Relaxed point defects in ErPt (Cmcm)

Each is one defect in a periodic cell, named by the atoms that it adds and removes. Nearby atoms may have rearranged, and its site needn't be the most stable one. Unless it was free, the lattice is the bulk crystal's, which may come from another functional.

One Er vacancy (Er23Pt24), relaxed in r2SCAN:
47
Lattice="0 10.4115 0 -5.5505 -5.2058 -8.8273 -22.2021 0 -17.6546" pbc="T T T"
Pt -24.071 0.924 -23.183
Er -24.061 3.776 -23.179
Pt -24.063 -0.935 -20.989
Er -22.202 1.434 -20.984
Pt -22.202 4.272 -20.965
Er -24.056 6.64 -20.979
Er -18.511 -1.429 -18.75
Pt -20.326 0.909 -18.784
Pt -22.202 6.178 -18.784
Pt -18.521 -4.282 -18.747
Er -20.374 3.753 -18.73
Er -22.202 9.032 -18.747
Er -16.652 -3.762 -16.551
Pt -16.652 -0.913 -16.551
Er -18.517 1.454 -16.551
Pt -18.521 4.283 -16.551
Er -20.363 6.692 -16.551
Pt -20.372 9.545 -16.551
Er -14.793 -1.429 -14.352
Pt -16.652 0.918 -14.365
Er -12.929 3.753 -14.373
Pt -14.783 6.13 -14.355
Pt -12.977 0.909 -14.318
Er -16.652 3.771 -14.339
Er -14.797 1.434 -12.152
Pt -14.791 4.271 -12.162
Pt -12.962 -0.935 -12.113
Er -11.101 1.434 -12.118
Pt -11.101 4.272 -12.138
Er -12.955 6.64 -12.123
Pt -7.426 -4.296 -9.957
Er -7.379 -1.453 -9.903
Pt -9.232 0.924 -9.92
Er -9.242 3.776 -9.923
Pt -11.101 6.124 -9.91
Er -11.101 8.977 -9.936
Pt -5.551 -0.775 -7.724
Er -7.39 1.486 -7.724
Pt -7.381 4.34 -7.724
Er -9.236 6.66 -7.724
Pt -9.231 9.489 -7.724
Er -3.722 -1.453 -5.545
Pt -5.551 0.972 -5.491
Er -5.551 3.826 -5.528
Pt -3.675 6.115 -5.491
Er -3.696 1.434 -3.296
Pt -3.69 4.271 -3.286

One Pt vacancy (Er24Pt23), relaxed in r2SCAN:
47
Lattice="0 10.4115 0 -5.5505 -5.2058 -8.8273 -22.2021 0 -17.6546" pbc="T T T"
Pt -24.039 0.932 -23.169
Er -24.054 3.776 -23.172
Pt -24.035 -0.937 -20.954
Er -22.202 1.444 -20.951
Pt -22.202 4.287 -20.955
Er -24.065 6.622 -20.962
Pt -18.489 -4.274 -18.76
Er -18.503 -1.43 -18.758
Pt -20.374 0.948 -18.754
Er -20.299 3.785 -18.808
Pt -22.202 6.05 -18.699
Er -22.202 8.947 -18.746
Er -16.652 -3.749 -16.551
Pt -16.652 -0.91 -16.551
Er -18.519 1.442 -16.551
Pt -18.528 4.285 -16.551
Er -20.371 6.634 -16.551
Pt -20.36 9.468 -16.551
Er -14.8 -1.43 -14.345
Pt -16.652 0.922 -14.338
Pt -12.929 0.948 -14.349
Er -16.652 3.768 -14.336
Er -13.005 3.785 -14.294
Pt -14.815 6.138 -14.342
Er -11.101 1.444 -12.152
Pt -12.934 -0.937 -12.148
Er -14.788 1.417 -12.135
Pt -14.819 4.269 -12.127
Pt -11.101 4.287 -12.148
Er -12.964 6.622 -12.14
Er -7.454 -1.421 -9.981
Pt -7.379 -4.258 -9.927
Pt -9.264 0.932 -9.933
Er -9.249 3.776 -9.93
Pt -11.101 6.128 -9.937
Er -11.101 8.974 -9.939
Er -5.551 -3.896 -7.724
Er -7.381 1.429 -7.724
Pt -7.393 4.262 -7.724
Er -9.233 6.648 -7.724
Pt -9.225 9.491 -7.724
Pt -5.551 0.844 -5.576
Er -3.647 -1.421 -5.467
Er -5.551 3.741 -5.529
Pt -3.722 6.154 -5.521
Er -3.687 1.417 -3.313
Pt -3.718 4.269 -3.321
